Relaxed structures: GaAs/Zn0.5Mg0.5S0.875Se0.125 on GaAs(110)

Each layer is strained to the substrate's lattice, and an alloy is one quasirandom cell.

A superlattice of the two layers (As32Ga32Mg16S28Se4Zn16), relaxed in r2SCAN:
128
Lattice="7.9917 0 0 0 11.302 0 0 0 31.4183" pbc="T T T"
Ga 7.988 0.073 1.046
As 1.988 4.307 0.968
As 6.001 4.332 0.971
Ga 0.011 5.714 1.038
Ga 3.982 5.702 1.039
As 1.986 9.955 0.962
As 6.001 9.976 0.97
Ga 3.996 0.039 1.09
As 3.992 1.546 3.006
As 0.001 1.551 2.988
Ga 1.997 2.965 3.001
Ga 5.992 2.968 2.992
As 3.996 7.203 2.974
As 7.989 7.205 2.977
Ga 1.994 8.62 2.995
Ga 5.996 8.634 2.994
Ga 3.996 0.134 5.002
Ga 7.989 0.129 4.987
As 1.998 4.373 5
As 5.991 4.369 4.995
Ga 3.996 5.787 4.978
Ga 7.989 5.781 4.975
As 1.998 10.02 5
As 5.991 10.017 5.011
As 7.991 1.546 6.987
As 3.995 1.55 6.993
Ga 1.996 2.962 7.001
Ga 5.994 2.961 6.994
As 3.996 7.191 6.986
As 7.991 7.19 6.982
Ga 1.996 8.603 6.992
Ga 5.994 8.604 7.006
Ga 0 0.132 8.986
Ga 3.995 0.13 8.981
As 1.996 4.365 9.009
As 5.994 4.367 8.995
Ga 0 5.782 8.987
Ga 3.995 5.78 8.989
As 1.997 10.021 8.985
As 5.993 10.02 9.003
As 0.001 1.531 10.992
As 3.995 1.531 10.979
Ga 1.998 2.949 11.013
Ga 5.993 2.943 10.987
As 0.002 7.204 10.978
As 3.993 7.198 10.984
Ga 1.999 8.617 10.986
Ga 5.992 8.612 11.007
Ga 7.99 0.137 13.006
Ga 3.997 0.151 12.995
As 1.994 4.378 13.008
As 5.998 4.382 12.966
Ga 3.998 5.791 12.984
Ga 7.99 5.792 12.97
As 2 10.019 12.996
As 5.991 10.015 13.02
Ga 5.993 2.922 14.912
Ga 1.991 8.482 14.896
As 4.005 1.539 14.986
As 7.979 1.51 15.021
Ga 1.996 2.896 14.957
As 0 7.091 15.025
As 4.001 7.112 15.031
Ga 6.008 8.513 14.955
Zn 7.946 0.015 16.926
S 5.993 4.233 16.891
Zn 0.017 5.55 16.916
Zn 3.979 5.558 16.907
S 6.068 9.829 16.937
S 1.997 4.178 16.969
Se 1.938 9.827 16.966
Mg 4.059 11.253 16.979
Mg 6.024 8.253 18.836
S 0.047 1.333 18.876
S 3.947 1.411 18.912
Zn 1.968 2.712 18.855
Mg 6.02 2.737 18.857
S 4.016 6.848 18.879
S 7.983 6.79 18.921
Mg 1.982 8.184 18.931
S 1.921 4.071 20.797
S 6.07 4.146 20.849
Zn 0.021 5.459 20.845
S 6.002 9.756 20.763
Mg 3.971 11.133 20.777
Mg 0.019 11.171 20.842
Mg 3.978 5.429 20.859
S 1.985 9.686 20.852
Se 4.006 1.455 22.73
Zn 6.078 2.797 22.75
S 0.054 6.868 22.739
Zn 1.978 8.245 22.715
Mg 6.015 8.302 22.726
S 7.98 1.387 22.787
Zn 1.912 2.763 22.753
S 3.946 6.931 22.789
S 6.003 4.217 24.612
Zn 3.972 5.485 24.643
Se 1.934 9.767 24.635
S 6.067 9.828 24.641
S 1.989 4.144 24.659
Zn 0.024 5.481 24.65
Mg 4.044 11.211 24.722
Zn 7.959 11.256 24.652
S 0.048 1.334 26.55
Zn 1.968 2.715 26.545
Mg 6.023 8.276 26.532
S 3.944 1.408 26.634
Mg 6.017 2.74 26.569
S 4.017 6.85 26.559
S 7.979 6.798 26.601
Mg 1.98 8.197 26.635
S 6.002 9.776 28.445
S 1.921 4.075 28.474
Zn 0.023 5.463 28.537
S 1.982 9.706 28.545
Mg 3.968 11.13 28.5
Mg 0.02 11.178 28.528
S 6.066 4.15 28.559
Mg 3.972 5.435 28.554
S 0.07 6.947 30.413
Mg 6.001 8.333 30.404
Se 3.996 1.445 30.479
S 7.991 1.401 30.484
Zn 1.911 2.823 30.471
Zn 6.08 2.829 30.499
S 3.921 6.994 30.467
Zn 1.979 8.401 30.509
